Relaxed structures from a DFT study of an O vacancy near the interface of monoclinic HfO2(001) on amorphous SiO2

They can include metastable forms and reference structures, such as a clean host or a free molecule. Learned potentials proposed many of the starting structures, and made any amorphous part.

A periodic cell (Hf100O355Si78, charge +2), relaxed in HSE06:
533
Lattice="11.5873 11.5557 0 -11.3424 11.5557 0 0 0 26.6217" pbc="T T T"
O -0.968 1.834 0.108
O 0.532 4.082 0.051
O 2.881 8.644 0.091
O -3.525 8.842 0.104
O 7.943 8.842 0.112
O -8.011 11.327 0.101
O 3.447 11.326 0.096
O -0.849 13.388 0.107
O 0.648 15.64 0.055
O 3.001 20.203 0.085
O 1.185 6.737 0.216
O 1.307 18.299 0.217
O -5.196 15.708 0.321
O 6.267 15.707 0.31
O -1.829 5.293 0.53
O 0.591 9.307 0.505
O -8.558 13.856 0.52
O 2.903 13.855 0.516
O -1.706 16.856 0.537
O 0.714 20.869 0.508
O -3.887 11.821 0.621
O 7.575 11.815 0.627
Hf -5.774 11.407 0.659
Hf 5.686 11.405 0.668
O -6.008 7.02 0.751
O 5.463 7.016 0.76
Hf 3.553 6.784 0.938
Hf 3.67 18.341 0.927
Hf -1.466 9.017 0.961
Hf -1.341 20.575 0.971
Hf 0.785 2.235 1.218
Hf -3.715 4.491 1.239
Hf 0.904 13.794 1.217
Hf -3.591 16.05 1.252
Hf 9.244 12.349 1.402
Hf -2.219 12.352 1.403
Hf -6.625 14.748 1.392
Hf 4.836 14.751 1.384
Hf -9.062 10.099 1.549
Hf 2.4 10.101 1.546
Hf 0.127 5.588 1.577
Hf 0.249 17.148 1.583
Hf -4.647 8.002 1.667
Hf 6.823 7.999 1.676
O 3.615 4.909 1.773
O -10.143 11.875 1.794
O 1.311 11.874 1.782
O -3.037 14.248 1.825
O 8.425 14.245 1.816
O 3.729 16.467 1.763
O -5.624 9.737 1.885
O 5.847 9.733 1.893
O -0.836 7.357 2.006
O -0.711 18.916 2.019
O -1.343 10.698 2.401
O 10.126 10.697 2.406
O -5.877 13.012 2.376
O 5.587 13.013 2.371
O 0.904 3.779 2.544
O -3.726 6.172 2.457
O 1.024 15.337 2.544
O -3.598 17.728 2.474
O -8.187 8.358 2.57
O 3.278 8.359 2.57
O -0.643 1.748 2.742
O -2.853 8.674 2.717
O 8.615 8.672 2.728
O -0.524 13.308 2.742
O 1.664 6.27 2.832
O -7.622 10.963 2.8
O 3.847 10.964 2.789
O -5.042 15.582 2.838
O 6.42 15.582 2.824
O 1.784 17.829 2.841
O -1.143 5.118 3.229
O -7.818 14.403 3.232
O 3.653 14.41 3.226
O -1.02 16.676 3.238
O 1.238 9.738 3.267
O -3.202 12.119 3.287
O 8.262 12.115 3.288
O 1.36 21.289 3.271
O -5.581 7.585 3.488
O 5.882 7.58 3.495
Hf 0.331 11.557 3.646
Hf 2.617 4.621 3.691
Hf -1.973 6.97 3.695
Hf -6.635 9.349 3.741
Hf 4.829 9.348 3.741
Hf -11.133 11.554 3.651
Hf -4.204 13.848 3.685
Hf 7.258 13.846 3.676
Hf 2.736 16.175 3.689
Hf -1.851 18.525 3.709
Hf -7.378 12.61 4.032
Hf 4.087 12.611 4.023
Hf -0.611 3.355 4.147
Hf 1.762 7.936 4.121
Hf -2.803 10.305 4.088
Hf 8.661 10.304 4.095
Hf 1.888 19.492 4.129
Hf -5.154 5.693 4.159
Hf -0.492 14.912 4.152
Hf -5.033 17.249 4.176
O -9.408 12.323 4.446
O 2.051 12.346 4.416
O -2.614 3.038 4.507
O 4.316 5.386 4.496
O -4.816 10.04 4.456
O 6.651 10.029 4.464
O -2.496 14.601 4.519
O 4.438 16.948 4.484
O -0.245 7.562 4.569
O -0.116 19.111 4.585
O -0.929 10.557 5.05
O -5.49 12.869 5.049
O 5.977 12.87 5.04
O 1.301 3.634 5.108
O -3.256 5.932 5.108
O 10.538 10.552 5.054
O 1.417 15.197 5.104
O -3.134 17.485 5.131
O -7.827 8.249 5.168
O 3.636 8.246 5.163
O -0.315 1.466 5.342
O -0.199 13.026 5.34
O 2.06 6.078 5.418
O -2.518 8.386 5.37
O -7.094 10.715 5.36
O 4.371 10.718 5.351
O -4.752 15.326 5.402
O 6.719 15.333 5.382
O 2.186 17.633 5.434
O -2.391 19.936 5.383
O 1.358 8.982 5.915
O -3.191 11.307 5.925
O 8.276 11.299 5.932
O -7.751 13.612 5.915
O 3.71 13.609 5.898
O 1.484 20.553 5.929
O -0.972 4.389 5.954
O -5.51 6.597 6.046
O -0.851 15.942 5.971
O 5.951 6.591 6.062
Hf 1.591 1.744 6.282
Hf -2.988 4.054 6.326
Hf -0.615 8.633 6.328
Hf -5.186 10.976 6.279
Hf 6.277 10.959 6.288
Hf 1.711 13.297 6.275
Hf -2.87 15.617 6.346
Hf -0.491 20.176 6.339
Hf 3.924 6.367 6.37
Hf 4.056 17.909 6.363
Hf -8.358 9.654 6.747
Hf 3.101 9.659 6.739
Hf -1.446 11.983 6.706
Hf 10.02 11.976 6.702
Hf -6.03 14.303 6.727
Hf 5.433 14.303 6.705
Hf 0.763 5.078 6.772
Hf -3.762 7.345 6.765
Hf 0.885 16.622 6.784
Hf -3.645 18.902 6.793
O 2.133 11.451 7.049
O -4.758 9.126 7.092
O 6.715 9.121 7.108
O -9.276 11.47 7.121
O -2.388 13.797 7.144
O 9.095 13.794 7.136
O 4.482 16.087 7.147
O 4.355 4.527 7.163
O -0.157 6.869 7.239
O -0.015 18.42 7.26
O -0.6 10.288 7.649
O 1.632 3.37 7.725
O -5.155 12.608 7.676
O 6.33 12.607 7.663
O 1.77 14.92 7.716
O -0.455 21.837 7.653
O -2.905 5.662 7.751
O -7.462 7.956 7.782
O 3.992 7.966 7.769
O -2.764 17.212 7.793
O 0.105 1.287 7.944
O -6.687 10.523 7.936
O 4.785 10.519 7.933
O 0.219 12.851 7.949
O 2.439 5.928 8.037
O -2.123 8.201 8.034
O -4.335 15.185 8.004
O 7.14 15.179 7.982
O -1.983 19.745 8.042
O 2.579 17.484 8.063
O 1.99 9.3 8.505
O -2.53 11.647 8.523
O 8.959 11.639 8.529
O 4.395 13.974 8.534
O 2.135 20.838 8.54
O -0.332 4.723 8.609
O -7.109 13.957 8.588
O -0.175 16.275 8.644
O -4.809 7.03 8.678
O 6.662 7.032 8.687
Hf -5.774 8.807 8.898
Hf 5.664 8.804 8.932
Hf -10.391 11.094 8.877
Hf 1.082 11.117 8.869
Hf -3.447 13.432 8.898
Hf 8.015 13.421 8.887
Hf 3.316 4.226 8.951
Hf 3.44 15.74 8.965
Hf -1.247 6.528 9.053
Hf -1.104 18.068 9.075
Hf 0.095 2.906 9.331
Hf -2.086 9.843 9.345
Hf 9.381 9.827 9.348
Hf -6.672 12.118 9.297
Hf 4.829 12.144 9.288
Hf -4.368 5.192 9.401
Hf 2.466 7.566 9.449
Hf 0.272 14.442 9.373
Hf -4.245 16.765 9.442
Hf 2.624 19.077 9.43
O 7.402 9.527 9.728
O -4.078 9.566 9.707
O 2.835 11.792 9.672
O -1.855 2.461 9.863
O 0.5 7.106 9.94
O -8.662 11.681 9.866
O -1.719 13.995 9.872
O 5.223 16.42 9.865
O -6.261 16.454 9.851
O 0.692 18.689 9.944
O -0.222 10.13 10.207
O -0.072 21.666 10.207
O 1.999 3.115 10.309
O -2.511 5.361 10.35
O -4.821 12.41 10.263
O 6.728 12.371 10.26
O 2.138 14.717 10.306
O -7.034 7.735 10.436
O 4.401 7.728 10.384
O -2.386 16.934 10.424
O 0.404 1.024 10.517
O -6.34 10.19 10.484
O 5.147 10.21 10.515
O 0.584 12.538 10.538
O -4.024 14.839 10.541
O 7.434 14.845 10.528
O 2.801 5.571 10.626
O 2.977 17.131 10.653
O -1.619 19.447 10.746
O -1.815 7.93 10.755
O 2.097 8.832 11.116
O 9.004 10.913 11.149
O -2.523 10.951 11.139
O 4.46 13.166 11.07
O -0.217 3.87 11.246
O -7.093 13.064 11.159
O 2.305 20.523 11.216
O -0.095 15.398 11.267
Hf -9.107 12.968 11.417
O -4.738 6.1 11.536
Hf 2.446 12.742 11.519
O -4.645 17.667 11.521
Hf -2.269 3.68 11.555
Hf 4.693 5.941 11.605
Hf 7.075 10.424 11.607
Hf -4.435 10.495 11.553
Hf -2.132 15.168 11.592
Hf 0.093 8.266 11.72
Hf 4.872 17.338 11.663
Hf 0.249 19.767 11.741
Hf -0.724 11.538 11.829
Hf 10.77 11.486 11.822
Hf 6.287 13.697 11.808
Hf -5.251 13.782 11.806
Hf -7.486 9.207 11.854
Hf 3.849 9.462 11.898
Hf 1.688 16.099 12.027
Hf 1.493 4.667 12.063
Hf -3.099 7.097 12.406
O 7.547 8.728 12.369
O -4.144 8.776 12.368
O 3.036 11.135 12.362
Hf -2.924 18.551 12.386
O -6.373 15.438 12.452
O 5.176 15.368 12.53
O 1.455 6.864 12.577
O 1.648 18.435 12.572
O -0.491 9.846 12.713
O -0.243 21.375 12.727
O -1.755 13.182 12.789
O 2.688 14.405 12.837
O 2.499 2.954 12.854
O -4.212 12.214 12.888
O 7.384 12.183 12.877
O 9.879 13.083 12.883
O -2.175 5.023 13.045
O -7.367 7.566 13.02
O 3.997 7.701 12.996
O -6.301 10.655 12.96
O -10.267 11.994 12.983
O -3.767 14.609 13.044
O 7.849 14.556 13
O 5.479 10.483 13.078
O 0.809 12.204 13.129
O -1.981 16.461 13.111
O -1.001 7.117 13.192
O -0.829 18.589 13.164
O 3.268 5.387 13.284
O 3.402 16.853 13.285
Si 2.71 6.888 13.603
O 4.934 13.114 13.599
Si -3.136 13.239 13.646
O -6.59 13.251 13.627
Si 4.132 14.606 13.562
Si -7.389 14.766 13.555
O 0.621 16.329 13.647
Si 2.874 18.35 13.613
O 0.395 4.81 13.659
Si 8.452 13.19 13.651
Si -0.952 5.627 13.948
Si -0.741 17.107 13.95
Si 5.18 11.567 14.246
Si -6.351 11.699 14.216
O 1.895 21.298 14.204
O 1.585 9.819 14.258
O -3.383 7.009 14.376
Si -10.517 11.179 14.382
O -3.223 18.477 14.366
Si 0.838 11.293 14.46
O 10.877 10.989 14.923
O -7.597 11.181 15.044
O 2.283 7.413 15.067
O 3.952 10.995 15.077
O -0.662 11.052 15.068
O 4.004 15.001 15.074
O -7.484 15.139 15.075
O 2.508 18.901 15.086
O -5.216 11.77 15.342
O -3.17 13.208 15.262
O 8.35 13.206 15.268
O 6.289 11.782 15.381
O -1.146 5.382 15.534
Si 1.592 8.808 15.54
O 9.05 9.098 15.522
O -0.895 16.924 15.549
Si 1.844 20.315 15.524
O -2.513 9.176 15.582
O -9.861 11.901 15.694
O 1.682 11.978 15.678
Si -3.228 7.721 15.802
Si -3.059 19.223 15.77
O 0.287 20.223 15.901
Si -0.907 21.34 15.946
O 0.047 8.665 15.961
Si -1.109 9.816 16.03
Si -4.48 12.911 16.223
Si 7.033 12.928 16.23
Si -8.565 11.146 16.32
Si 2.917 11.118 16.296
O -4.694 7.88 16.429
O 6.831 7.889 16.412
O -5.381 14.258 16.397
O 6.144 14.284 16.407
Si -6.743 15.146 16.5
Si 4.743 15.113 16.495
O -8.917 9.586 16.652
O 2.434 9.605 16.679
O 4.899 16.697 16.747
O 4.817 5.151 16.809
O -2.408 6.954 16.996
O -2.261 18.452 16.977
Si -1.222 5.862 17.079
Si -1.045 17.401 17.088
O 10.331 10.384 17.423
O 0.183 6.527 17.52
O -1.207 10.371 17.521
O -7.82 14.532 17.517
O 3.693 14.513 17.548
O 4.61 7.706 17.622
O -7.952 11.896 17.584
O 3.558 11.874 17.551
O 0.316 18.129 17.572
O -6.883 7.682 17.66
O -4.172 12.311 17.681
O 7.338 12.336 17.696
Si -5.385 8.307 17.809
Si 6.111 8.323 17.775
Si 4.224 6.159 17.938
O -5.169 9.894 17.908
O 6.311 9.913 17.862
Si 4.343 17.674 17.922
O 2.643 6.008 18.116
O 2.767 17.518 18.128
O -1.473 4.711 18.231
O -1.285 16.239 18.229
Si 3.228 13.226 18.389
Si -8.272 13.27 18.396
O 1.499 1.734 18.708
Si -4.443 11.08 18.732
Si 7.059 11.072 18.703
O 1.654 13.24 18.709
Si 1.211 6.362 18.751
Si 1.36 17.927 18.784
Si 10.113 10.585 19.005
Si -1.394 10.613 19.094
O -4.801 7.675 19.192
O 6.672 7.706 19.178
O 5.138 17.175 19.232
O 4.981 5.692 19.281
O 8.515 10.648 19.288
O -2.996 10.71 19.372
O 10.874 11.935 19.432
O -0.597 11.953 19.485
O 1.306 7.718 19.6
O 1.521 19.283 19.626
Si -0.757 4.391 19.687
O 0.66 5.176 19.697
O 4.137 13.241 19.701
O -7.36 13.303 19.705
Si -0.601 15.943 19.705
O 0.794 16.764 19.747
O -0.54 20.928 19.831
Si 0.378 1.481 19.854
O -0.715 9.401 19.929
O -5.518 11.403 19.886
O 6.017 11.372 19.894
Si 0.54 13.024 19.872
O -0.465 2.84 19.98
O -0.266 14.405 20.01
Si -5.309 6.406 20.052
Si 6.16 6.456 20.066
O -4.066 5.438 20.332
O -3.946 17.026 20.328
Si 0.729 8.916 20.49
O -9.627 10.146 20.451
O 1.832 10.113 20.452
Si 0.883 20.483 20.472
Si 4.982 12.309 20.701
Si -6.521 12.359 20.704
O -1.654 4.872 20.946
O -1.538 16.415 20.936
O 1.348 12.545 21.213
O -10.167 12.569 21.205
O -6.009 6.801 21.467
O 5.489 6.848 21.497
O 5.978 13.25 21.539
O -5.503 13.286 21.526
Si -3.124 5.005 21.568
Si 2.228 11.215 21.587
Si -9.269 11.254 21.591
O 3.836 11.505 21.555
O -7.667 11.572 21.57
Si -3.004 16.574 21.559
O 0.557 8.468 22.042
O 5.363 15.734 21.989
O -6.105 15.77 21.988
O 0.666 20.056 22.025
O 7.888 15.14 22.16
O -3.585 15.157 22.151
Si 6.388 14.544 22.384
Si -5.087 14.573 22.381
Si 5.044 5.717 22.567
Si 5.157 17.239 22.557
O -3.167 6.182 22.703
O -3.037 17.745 22.701
O -9.757 10.615 23.02
O 1.74 10.584 23.02
O 3.549 5.836 23.102
O 3.662 17.357 23.093
Si 0.76 9.318 23.401
Si 0.865 20.89 23.396
O -5.471 5.835 23.85
O -5.28 14.046 23.91
O 6.192 14.032 23.918
O -5.339 17.399 23.862
O -0.571 21.36 23.95
Si -4.077 6.599 23.992
O -0.67 9.806 23.951
Si -3.943 18.163 23.993
O -4.349 8.162 24.254
O 7.129 8.17 24.256
O -1.204 12.248 24.331
O 10.264 12.25 24.335
O -0.216 2.976 24.417
O 1.704 4.691 24.357
O -0.114 14.537 24.421
O 1.826 16.224 24.363
O -3.172 10.399 24.486
O 8.281 10.418 24.501
Si 3.217 5.177 24.551
O 1.34 8.39 24.592
O -7.809 12.985 24.593
O 3.656 12.981 24.59
Si 3.337 16.717 24.55
O 1.453 19.964 24.587
O -0.765 5.486 24.761
Si -1.646 10.756 24.794
Si 9.81 10.762 24.8
O -0.635 17.052 24.766
Si -6.536 13.991 24.9
Si 4.931 13.982 24.901
O -7.213 15.444 24.932
O 4.257 15.436 24.94
Si 0.333 4.354 25.061
Si 0.45 15.908 25.066
Si -0.366 1.608 25.21
Si -0.25 13.164 25.207
O -3.33 6.021 25.317
Si -4.183 9.41 25.283
Si 7.28 9.413 25.293
O -3.199 17.584 25.317
O 3.45 6.214 25.709
O -5.51 10.2 25.706
O 5.947 10.192 25.719
O -10.209 12.633 25.693
O 1.252 12.638 25.683
O 3.567 17.769 25.697
Si -1.787 6.202 25.776
Si -1.659 17.764 25.783
O -1.326 7.707 26.014
Si -8.571 12.653 25.985
Si 2.888 12.652 25.98
O -1.195 19.267 26.023
Si 1.385 8.212 26.188
Si 1.502 19.775 26.184
O -1.491 10.758 26.415
O 9.973 10.761 26.421
O -6.136 13.386 26.373
O 5.327 13.379 26.376
